Relaxed surfaces of HgZnTe2 (I-42d)

Miller indices refer to the conventional cell with roughly a = 6.3 Å, c = 12.6 Å. A slab's termination, or an adsorbate's site, needn't be the most stable one. Unless it was free, the lattice is the bulk crystal's, which may come from another functional.

A (102) slab with CO added as an adsorbate (1 C, 8 Hg, 1 O, 16 Te and 8 Zn atoms), relaxed in r2SCAN+rVV10 with the first 16 atoms held:
34
Lattice="6.3117 0 0 0 17.7744 0 0 0 21.1531" pbc="T T F"
Te 4.818 2.383 5.663
Te 4.958 6.665 5.696
Te 4.694 10.933 5.83
Te 4.598 15.543 5.788
Hg 5.987 0.035 6.582
Zn 6.002 4.476 6.604
Zn 6 8.851 6.622
Hg 5.977 13.277 6.602
Hg 3.254 6.687 7.894
Hg 3.334 2.212 8.019
Zn 3.286 11.06 8.02
Zn 3.324 15.515 8.064
Te 1.66 8.98 8.271
Te 1.874 13.296 8.279
Te 1.574 4.436 8.358
Te 1.753 17.648 8.41
Te 4.922 15.585 10.238
Te 4.714 11.053 10.287
Te 5.027 2.193 10.373
Te 4.814 6.531 10.391
Zn 0.114 4.44 10.624
Hg 0.214 13.215 10.636
Zn 0.154 17.737 10.578
Hg 0.12 8.835 10.748
Hg 2.812 2.214 12.037
Zn 2.84 6.631 12.037
Hg 2.846 15.484 12.061
Zn 3.092 11.031 12.309
Te 1.52 4.552 12.816
Te 1.422 17.726 12.858
Te 1.803 8.83 12.955
Te 1.677 13.13 12.999
C 4.454 11.014 13.983
O 4.972 10.977 14.982

A (102) slab with CO added as an adsorbate (1 C, 8 Hg, 1 O, 16 Te and 8 Zn atoms), relaxed in r2SCAN+rVV10 with the first 16 atoms held:
34
Lattice="6.3117 0 0 0 17.7744 0 0 0 21.1531" pbc="T T F"
Te 4.818 2.383 5.663
Te 4.958 6.665 5.696
Te 4.694 10.933 5.83
Te 4.598 15.543 5.788
Hg 5.987 0.035 6.582
Zn 6.002 4.476 6.604
Zn 6 8.851 6.622
Hg 5.977 13.277 6.602
Hg 3.254 6.687 7.894
Hg 3.334 2.212 8.019
Zn 3.286 11.06 8.02
Zn 3.324 15.515 8.064
Te 1.66 8.98 8.271
Te 1.874 13.296 8.279
Te 1.574 4.436 8.358
Te 1.753 17.648 8.41
Te 4.91 15.599 10.236
Te 4.732 11.011 10.298
Te 5.036 2.199 10.378
Te 4.792 6.491 10.376
Zn 0.145 4.451 10.626
Hg 0.163 13.239 10.623
Zn 0.157 17.742 10.58
Hg 0.131 8.729 10.749
Hg 2.828 2.166 12.049
Zn 2.85 11.008 12.052
Hg 2.83 15.439 12.055
Zn 3.051 6.585 12.31
Te 1.537 4.516 12.823
Te 1.419 17.692 12.861
Te 1.804 8.814 12.959
Te 1.649 13.097 12.984
C 4.406 6.601 13.996
O 5.047 6.748 14.909

A (102) slab with CO added as an adsorbate (1 C, 8 Hg, 1 O, 16 Te and 8 Zn atoms), relaxed in r2SCAN+rVV10 with the first 16 atoms held:
34
Lattice="6.3117 0 0 0 17.7744 0 0 0 21.1531" pbc="T T F"
Te 4.818 2.383 5.663
Te 4.958 6.665 5.696
Te 4.694 10.933 5.83
Te 4.598 15.543 5.788
Hg 5.987 0.035 6.582
Zn 6.002 4.476 6.604
Zn 6 8.851 6.622
Hg 5.977 13.277 6.602
Hg 3.254 6.687 7.894
Hg 3.334 2.212 8.019
Zn 3.286 11.06 8.02
Zn 3.324 15.515 8.064
Te 1.66 8.98 8.271
Te 1.874 13.296 8.279
Te 1.574 4.436 8.358
Te 1.753 17.648 8.41
Te 4.914 15.618 10.222
Te 4.729 11.067 10.299
Te 5.033 2.195 10.375
Te 4.811 6.52 10.386
Zn 0.124 4.437 10.628
Hg 0.19 13.293 10.64
Zn 0.172 17.746 10.588
Hg 0.098 8.812 10.76
Hg 2.822 2.224 12.044
Zn 2.839 6.645 12.033
Zn 2.848 11.026 12.053
Hg 2.891 15.474 12.099
Te 1.528 4.559 12.819
Te 1.441 17.724 12.865
Te 1.805 8.837 12.957
Te 1.673 13.131 12.995
C 4.944 15.487 14.355
O 5.292 15.379 15.42

A (102) slab (8 Hg, 16 Te and 8 Zn atoms), relaxed in r2SCAN+rVV10 with the first 16 atoms held:
32
Lattice="6.3117 0 0 0 17.7744 0 0 0 21.1531" pbc="T T F"
Te 4.818 2.383 5.663
Te 4.958 6.665 5.696
Te 4.694 10.933 5.83
Te 4.598 15.543 5.788
Hg 5.987 0.035 6.582
Zn 6.002 4.476 6.604
Zn 6 8.851 6.622
Hg 5.977 13.277 6.602
Hg 3.254 6.687 7.894
Hg 3.334 2.212 8.019
Zn 3.286 11.06 8.02
Zn 3.324 15.515 8.064
Te 1.66 8.98 8.271
Te 1.874 13.296 8.279
Te 1.574 4.436 8.358
Te 1.753 17.648 8.41
Te 4.909 15.612 10.241
Te 4.73 11.053 10.292
Te 5.029 2.194 10.374
Te 4.81 6.511 10.386
Zn 0.126 4.43 10.631
Hg 0.186 13.274 10.637
Zn 0.165 17.749 10.586
Hg 0.102 8.796 10.762
Hg 2.819 2.209 12.049
Zn 2.84 6.635 12.035
Zn 2.849 11.022 12.046
Hg 2.835 15.466 12.07
Te 1.53 4.55 12.822
Te 1.426 17.722 12.867
Te 1.81 8.831 12.955
Te 1.665 13.117 12.995
